Relaxed structures from a DFT study of cyclo[CH(SiI)CHCHCHCH] adsorbed on Ru/Si-terminated CsCl-type RuSi(110)

They can include metastable forms and reference structures, such as a clean host or a free molecule. Learned potentials proposed many of the starting structures, and made any amorphous part.

A slab (C5H5IRu32Si33), relaxed in rev-vdW-DF2 with the first 32 atoms held:
76
Lattice="10.1525 0 0 -3.3842 9.5719 0 0 0 22.5" pbc="T T F"
Ru 0.846 1.196 6
Si 3.384 1.196 6
Ru 5.922 1.196 6
Si 8.46 1.196 6
Si 0 3.59 6
Ru 2.538 3.59 6
Si 5.076 3.59 6
Ru 7.614 3.59 6
Ru -0.846 5.982 6
Si 1.692 5.982 6
Ru 4.23 5.982 6
Si 6.768 5.982 6
Si -1.692 8.375 6
Ru 0.846 8.375 6
Si 3.384 8.375 6
Ru 5.922 8.375 6
Si 0 0 8.072
Ru 2.538 0 8.072
Si 5.076 0 8.072
Ru 7.614 0 8.072
Ru -0.846 2.393 8.072
Si 1.692 2.393 8.072
Ru 4.23 2.393 8.072
Si 6.768 2.393 8.072
Si -1.692 4.786 8.072
Ru 0.846 4.786 8.072
Si 3.384 4.786 8.072
Ru 5.922 4.786 8.072
Ru -2.538 7.179 8.072
Si 0 7.179 8.072
Ru 2.538 7.179 8.072
Si 5.076 7.179 8.072
Ru 0.854 1.205 10.074
Ru 5.878 1.222 10.125
Ru 2.527 3.58 10.15
Ru 7.568 3.631 10.122
Ru -0.802 5.948 10.146
Ru 4.234 5.981 10.145
Ru 0.875 8.359 10.113
Ru 5.922 8.36 10.068
Si 3.385 1.18 10.209
Si 8.491 1.183 10.158
Si -0.005 3.573 10.166
Si 5.089 3.581 10.216
Si 1.679 6 10.223
Si 6.774 6.002 10.208
Si -1.699 8.391 10.159
Si 3.406 8.409 10.164
Si 3.435 4.718 12.043
Ru 7.665 0.02 12.101
Ru 9.299 2.396 12.098
Ru -2.511 7.227 12.117
Ru -0.881 9.559 12.121
Si 1.669 2.327 12.226
Si 6.826 2.352 12.168
Si 8.435 4.798 12.185
Ru 2.525 7.205 12.222
Si 5.107 7.217 12.224
Si 1.685 9.554 12.245
Ru 4.279 2.419 12.326
Ru 0.905 4.766 12.314
Ru 5.892 4.779 12.319
Si -0.011 7.224 12.274
Si 0.006 0.025 12.451
Si 2.458 5.798 14.075
C 5.124 2.668 14.423
C 6.023 3.856 14.405
C 3.783 3.126 14.518
C 5.23 5.028 14.517
H 7.064 3.79 14.725
H 5.464 1.697 14.784
C 3.803 4.62 14.845
H 2.977 2.499 14.899
H 5.634 5.967 14.898
I 0.317 4.723 15.114
H 3.669 4.704 15.945

A slab (C5H5IRu32Si33), relaxed in rev-vdW-DF2 with the first 32 atoms held:
76
Lattice="10.1525 0 0 -3.3842 9.5719 0 0 0 22.5" pbc="T T F"
Ru 0.846 1.196 6
Si 3.384 1.196 6
Ru 5.922 1.196 6
Si 8.46 1.196 6
Si 0 3.59 6
Ru 2.538 3.59 6
Si 5.076 3.59 6
Ru 7.614 3.59 6
Ru -0.846 5.982 6
Si 1.692 5.982 6
Ru 4.23 5.982 6
Si 6.768 5.982 6
Si -1.692 8.375 6
Ru 0.846 8.375 6
Si 3.384 8.375 6
Ru 5.922 8.375 6
Si 0 0 8.072
Ru 2.538 0 8.072
Si 5.076 0 8.072
Ru 7.614 0 8.072
Ru -0.846 2.393 8.072
Si 1.692 2.393 8.072
Ru 4.23 2.393 8.072
Si 6.768 2.393 8.072
Si -1.692 4.786 8.072
Ru 0.846 4.786 8.072
Si 3.384 4.786 8.072
Ru 5.922 4.786 8.072
Ru -2.538 7.179 8.072
Si 0 7.179 8.072
Ru 2.538 7.179 8.072
Si 5.076 7.179 8.072
Ru 0.874 1.193 10.119
Ru 5.937 1.175 10.115
Ru 2.534 3.587 10.086
Ru 7.64 3.582 10.115
Ru -0.89 6.007 10.134
Ru 4.231 5.987 10.086
Ru 0.807 8.408 10.134
Ru 5.935 8.35 10.119
Si 3.398 1.208 10.211
Si 8.437 1.213 10.21
Si 0.02 3.622 10.151
Si 5.072 3.593 10.161
Si 1.71 5.969 10.184
Si 6.762 5.966 10.211
Si 3.36 8.345 10.151
Si -1.682 8.368 10.215
Si -3.346 9.545 12.028
Ru 4.236 2.432 12.124
Ru 0.837 4.773 12.12
Ru 5.888 4.768 12.124
Ru 2.547 7.192 12.121
Ru 7.647 0 12.198
Ru -0.836 2.363 12.198
Si 0.055 7.14 12.154
Si 5.11 0.042 12.285
Si 1.692 2.401 12.261
Si 6.746 2.409 12.28
Si 8.433 4.74 12.285
Si 3.368 4.798 12.322
Ru -2.533 7.218 12.312
Si 5.069 7.176 12.261
Ru -0.882 9.556 12.312
Si 8.91 0.879 14.081
C -1.716 7.483 14.423
C -0.857 8.699 14.423
C 1.687 0.266 14.508
C 7.082 7.895 14.509
H -1.347 6.518 14.771
H 0.177 8.673 14.771
C -3.122 9.388 14.802
H 2.044 1.227 14.882
H 6.296 7.238 14.883
H -3.267 9.491 15.898
I 7.749 1.696 16.157
